Relaxed surfaces of Mo7Ti2C6CuGe5 (P31m)

Miller indices refer to the conventional cell with roughly a = 5.4 Å, c = 11.0 Å. A slab's termination, or an adsorbate's site, needn't be the most stable one. Unless it was free, the lattice is the bulk crystal's, which may come from another functional.

A (0001) slab (6 C, 1 Cu, 5 Ge, 7 Mo and 2 Ti atoms), relaxed in r2SCAN with the first 11 atoms held:
21
Lattice="5.3153 0 0 -2.6577 4.6032 0 0 0 23.6489" pbc="T T F"
Ge 0 0 5.944
Ge 2.658 1.534 5.927
Ge 0 3.069 5.927
Mo 1.73 0 8.13
Mo -0.865 1.498 8.13
Mo 1.793 3.105 8.13
C 3.537 0 9.292
C 0.889 1.54 9.292
C -1.768 3.063 9.292
Ti 2.658 1.534 10.504
Ti 0 3.069 10.504
Mo 0 0 10.661
C 1.793 0 11.833
C -0.897 1.553 11.833
C 1.761 3.05 11.833
Mo 3.491 0 12.975
Mo 0.912 1.579 12.975
Mo -1.746 3.024 12.975
Cu 0 0 14.994
Ge 2.658 1.534 15.136
Ge 0 3.069 15.136

A (0001) slab (6 C, 1 Cu, 5 Ge, 7 Mo and 2 Ti atoms), relaxed in r2SCAN with the first 10 atoms held:
21
Lattice="5.3153 0 0 -2.6577 4.6032 0 0 0 23.6489" pbc="T T F"
Ge 2.658 1.534 5.999
Ge 0 3.069 5.999
Cu 0 0 6.153
Mo 3.476 0 8.159
Mo 0.92 1.593 8.159
Mo -1.738 3.011 8.159
C 1.782 0 9.305
C -0.891 1.543 9.305
C 1.767 3.06 9.305
Mo 0 0 10.412
Ti 2.658 1.534 10.625
Ti 0 3.069 10.625
C 3.529 0 11.848
C 0.893 1.547 11.848
C -1.765 3.056 11.848
Mo 1.729 0 13.007
Mo -0.865 1.498 13.007
Mo 1.793 3.106 13.007
Ge 0 0 15.198
Ge 2.658 1.534 15.209
Ge 0 3.069 15.209

A (0001) slab with F added as an adsorbate (18 C, 3 Cu, 1 F, 15 Ge, 21 Mo and 6 Ti atoms), relaxed in r2SCAN with the first 33 atoms held:
64
Lattice="0 9.2064 0 -7.973 4.6032 0 0 0 23.6489" pbc="T T F"
Ge 0 0 5.944
Ge -2.658 1.534 5.927
Ge -5.315 3.069 5.927
Ge 0 3.069 5.927
Ge -2.658 4.603 5.944
Ge -5.315 6.138 5.927
Ge 0 6.138 5.927
Ge -2.658 7.672 5.927
Ge -5.315 9.206 5.944
Mo -0.865 1.498 8.13
Mo -3.523 3.105 8.13
Mo -6.243 4.603 8.13
Mo -0.927 4.603 8.13
Mo -3.523 6.102 8.13
Mo -6.18 7.708 8.13
Mo -0.865 7.708 8.13
Mo -3.585 9.206 8.13
Mo -6.18 10.705 8.13
C -1.768 3.063 9.292
C -4.436 4.603 9.292
C -7.084 6.144 9.292
C -1.768 6.144 9.292
C -4.426 7.666 9.292
C -7.094 9.206 9.292
C -1.779 9.206 9.292
C -4.426 10.747 9.292
C -7.084 12.269 9.292
Ti -2.658 1.534 10.504
Ti -5.315 3.069 10.504
Ti 0 3.069 10.504
Ti -5.315 6.138 10.504
Ti 0 6.138 10.504
Ti -2.658 7.672 10.504
Mo -0.001 0.009 10.661
Mo -2.649 4.6 10.661
Mo -5.323 9.201 10.661
C -3.542 3.05 11.822
C -6.186 4.614 11.822
C -3.559 6.157 11.825
C -0.895 7.648 11.825
C -3.518 9.21 11.825
C -6.218 10.749 11.822
C -0.888 1.553 11.853
C -0.869 4.596 11.853
C -6.216 7.661 11.853
Mo -4.493 4.602 12.945
Mo -4.399 10.796 12.945
Mo -7.055 12.221 12.945
Mo -1.756 3.013 13.011
Mo -7.047 6.18 13.011
Mo -1.752 6.193 12.971
Mo -4.391 7.627 12.971
Mo -7.144 9.221 13.011
Mo -1.829 9.196 12.971
Ge 0 3.069 14.926
Cu -2.892 4.655 14.998
Cu -5.154 9.383 14.998
Cu -7.901 13.581 14.998
Ge -5.315 3.069 15.134
Ge -5.193 6.081 15.133
Ge -0.012 6.272 15.133
Ge -2.658 7.672 15.141
Ge -2.768 10.663 15.133
F 0 3.069 16.669

A (0001) slab with F added as an adsorbate (18 C, 3 Cu, 1 F, 15 Ge, 21 Mo and 6 Ti atoms), relaxed in r2SCAN with the first 30 atoms held:
64
Lattice="0 9.2064 0 -7.973 4.6032 0 0 0 23.6489" pbc="T T F"
Ge -2.658 1.534 5.999
Ge -5.315 3.069 5.999
Ge 0 3.069 5.999
Ge -5.315 6.138 5.999
Ge 0 6.138 5.999
Ge -2.658 7.672 5.999
Cu 0 0 6.153
Cu -2.658 4.603 6.153
Cu -5.315 9.206 6.153
Mo -1.738 3.011 8.159
Mo -4.497 4.603 8.159
Mo -7.053 6.196 8.159
Mo -1.738 6.196 8.159
Mo -4.396 7.614 8.159
Mo -7.154 9.206 8.159
Mo -1.839 9.206 8.159
Mo -4.396 10.799 8.159
Mo -7.053 12.217 8.159
C -0.891 1.543 9.305
C -3.549 3.06 9.305
C -6.191 4.603 9.305
C -0.876 4.603 9.305
C -3.549 6.146 9.305
C -6.206 7.663 9.305
C -0.891 7.663 9.305
C -3.533 9.206 9.305
C -6.206 10.75 9.305
Mo 0 0 10.412
Mo -2.658 4.603 10.412
Mo -5.315 9.206 10.412
Ti -2.645 1.542 10.629
Ti -5.315 3.069 10.606
Ti 0 3.069 10.638
Ti -5.328 6.145 10.629
Ti 0 6.123 10.629
Ti -2.658 7.672 10.606
C -4.448 4.607 11.827
C -1.763 6.149 11.842
C -4.424 7.659 11.842
C -1.786 9.208 11.842
C -4.416 10.755 11.827
C -7.081 12.257 11.827
C -1.755 3.063 11.869
C -7.091 6.155 11.869
C -7.1 9.194 11.869
Mo -3.536 3.121 12.983
Mo -6.25 4.584 12.983
Mo -3.517 6.095 12.98
Mo -0.863 7.716 12.98
Mo -3.594 9.204 12.98
Mo -6.16 10.708 12.983
Mo -0.858 1.487 13.056
Mo -0.941 4.603 13.056
Mo -6.174 7.72 13.056
Ge 0 3.069 14.935
Ge -5.315 3.069 15.181
Ge -2.736 4.63 15.194
Ge -5.189 5.945 15.207
Ge -2.658 7.672 15.152
Ge -5.253 9.261 15.194
Ge -2.888 10.728 15.207
Ge -7.869 10.946 15.207
Ge -7.957 13.728 15.194
F 0 3.069 16.667
